Relaxed structures: PdIn2

Films of PdIn2 with (111) faces were cut to different thicknesses. Each has the bulk's composition, and bare surfaces. The in-plane lattice was held at the bulk's, and all atoms relaxed.

PdIn2 (Fm-3m), relaxed in r2SCAN+D3(BJ):
{"group": "Fm-3m", "cell": {"a": 6.36}, "sites": [["In", "8c", 0.25, 0.25, 0.25], ["Pd", "4a", 0, 0, 0]]}

The (111) surface of PdIn2 (Fm-3m), 7.3 Å film, relaxed in r2SCAN:
6
Lattice="4.5213 0 0 -2.2606 3.9156 0 0 0 18.5028" pbc="T T F"
In 0 0 6.552
Pd 2.261 1.305 7.405
In 0 2.61 8.331
In 2.261 1.305 10.172
Pd 0 2.61 11.098
In 0 0 11.95

The (111) surface of PdIn2 (Fm-3m), 7.3 Å film, relaxed in PBEsol:
6
Lattice="4.4941 0 0 -2.2471 3.892 0 0 0 18.5028" pbc="T T F"
In 0 0 6.573
Pd 2.247 1.297 7.409
In 0 2.595 8.337
In 2.247 1.297 10.166
Pd 0 2.595 11.094
In 0 0 11.93

The (111) surface of PdIn2 (Fm-3m), 7.3 Å film, relaxed in r2SCAN+D3(BJ):
6
Lattice="4.4971 0 0 -2.2486 3.8946 0 0 0 18.5028" pbc="T T F"
In 0 0 6.537
Pd 2.249 1.298 7.401
In 0 2.596 8.339
In 2.249 1.298 10.164
Pd 0 2.596 11.102
In 0 0 11.965

The (111) surface of PdIn2 (Fm-3m), 11.0 Å film, relaxed in r2SCAN:
9
Lattice="4.5213 0 0 -2.2606 3.9156 0 0 0 22.1713" pbc="T T F"
In 0 0 6.586
Pd 2.261 1.305 7.439
In 0 2.61 8.313
In 2.261 1.305 10.177
Pd 0 2.61 11.086
In 0 0 11.995
In 0 2.61 13.859
Pd 0 0 14.732
In 2.261 1.305 15.585

The (111) surface of PdIn2 (Fm-3m), 11.0 Å film, relaxed in PBEsol:
9
Lattice="4.4941 0 0 -2.2471 3.892 0 0 0 22.1713" pbc="T T F"
In 0 0 6.61
Pd 2.247 1.297 7.452
In 0 2.595 8.331
In 2.247 1.297 10.179
Pd 0 2.595 11.086
In 0 0 11.992
In 0 2.595 13.84
Pd 0 0 14.719
In 2.247 1.297 15.561

The (111) surface of PdIn2 (Fm-3m), 11.0 Å film, relaxed in r2SCAN+D3(BJ):
9
Lattice="4.4971 0 0 -2.2486 3.8946 0 0 0 22.1713" pbc="T T F"
In 0 0 6.575
Pd 2.249 1.298 7.442
In 0 2.596 8.325
In 2.249 1.298 10.172
Pd 0 2.596 11.086
In 0 0 11.999
In 0 2.596 13.846
Pd 0 0 14.729
In 2.249 1.298 15.597

The (111) surface of PdIn2 (Fm-3m), 14.7 Å film, relaxed in r2SCAN:
12
Lattice="4.5213 0 0 -2.2606 3.9156 0 0 0 25.8398" pbc="T T F"
In 0 0 6.491
Pd 2.261 1.305 7.366
In 0 2.61 8.29
In 2.261 1.305 10.11
Pd 0 2.61 11.078
In 0 0 11.991
In 0 2.61 13.848
Pd 0 0 14.762
In 2.261 1.305 15.73
In 0 0 17.55
Pd 2.261 1.305 18.474
In 0 2.61 19.349

The (111) surface of PdIn2 (Fm-3m), 14.7 Å film, relaxed in PBEsol:
12
Lattice="4.4941 0 0 -2.2471 3.892 0 0 0 25.8398" pbc="T T F"
In 0 0 6.532
Pd 2.247 1.297 7.394
In 0 2.595 8.32
In 2.247 1.297 10.128
Pd 0 2.595 11.089
In 0 0 11.997
In 0 2.595 13.842
Pd 0 0 14.75
In 2.247 1.297 15.712
In 0 0 17.52
Pd 2.247 1.297 18.446
In 0 2.595 19.308

The (111) surface of PdIn2 (Fm-3m), 14.7 Å film, relaxed in r2SCAN+D3(BJ):
12
Lattice="4.4971 0 0 -2.2486 3.8946 0 0 0 25.8398" pbc="T T F"
In 0 0 6.486
Pd 2.249 1.298 7.378
In 0 2.596 8.313
In 2.249 1.298 10.118
Pd 0 2.596 11.088
In 0 0 11.993
In 0 2.596 13.847
Pd 0 0 14.752
In 2.249 1.298 15.722
In 0 0 17.527
Pd 2.249 1.298 18.461
In 0 2.596 19.354

The (111) surface of PdIn2 (Fm-3m), 18.3 Å film, relaxed in r2SCAN:
15
Lattice="4.5213 0 0 -2.2606 3.9156 0 0 0 29.5083" pbc="T T F"
In 0 0 6.518
Pd 2.261 1.305 7.378
In 0 2.61 8.291
In 2.261 1.305 10.13
Pd 0 2.61 11.063
In 0 0 11.983
In 0 2.61 13.824
Pd 0 0 14.754
In 2.261 1.305 15.685
In 0 0 17.525
Pd 2.261 1.305 18.445
In 0 2.61 19.378
In 2.261 1.305 21.217
Pd 0 2.61 22.13
In 0 0 22.991

The (111) surface of PdIn2 (Fm-3m), 18.3 Å film, relaxed in PBEsol:
15
Lattice="4.4941 0 0 -2.2471 3.892 0 0 0 29.5083" pbc="T T F"
In 0 0 6.567
Pd 2.247 1.297 7.415
In 0 2.595 8.33
In 2.247 1.297 10.156
Pd 0 2.595 11.085
In 0 0 11.999
In 0 2.595 13.829
Pd 0 0 14.754
In 2.247 1.297 15.679
In 0 0 17.509
Pd 2.247 1.297 18.423
In 0 2.595 19.352
In 2.247 1.297 21.179
Pd 0 2.595 22.094
In 0 0 22.941

The (111) surface of PdIn2 (Fm-3m), 18.3 Å film, relaxed in r2SCAN+D3(BJ):
15
Lattice="4.4971 0 0 -2.2486 3.8946 0 0 0 29.5083" pbc="T T F"
In 0 0 6.522
Pd 2.249 1.298 7.397
In 0 2.596 8.32
In 2.249 1.298 10.145
Pd 0 2.596 11.08
In 0 0 11.995
In 0 2.596 13.828
Pd 0 0 14.754
In 2.249 1.298 15.68
In 0 0 17.513
Pd 2.249 1.298 18.428
In 0 2.596 19.364
In 2.249 1.298 21.188
Pd 0 2.596 22.112
In 0 0 22.987
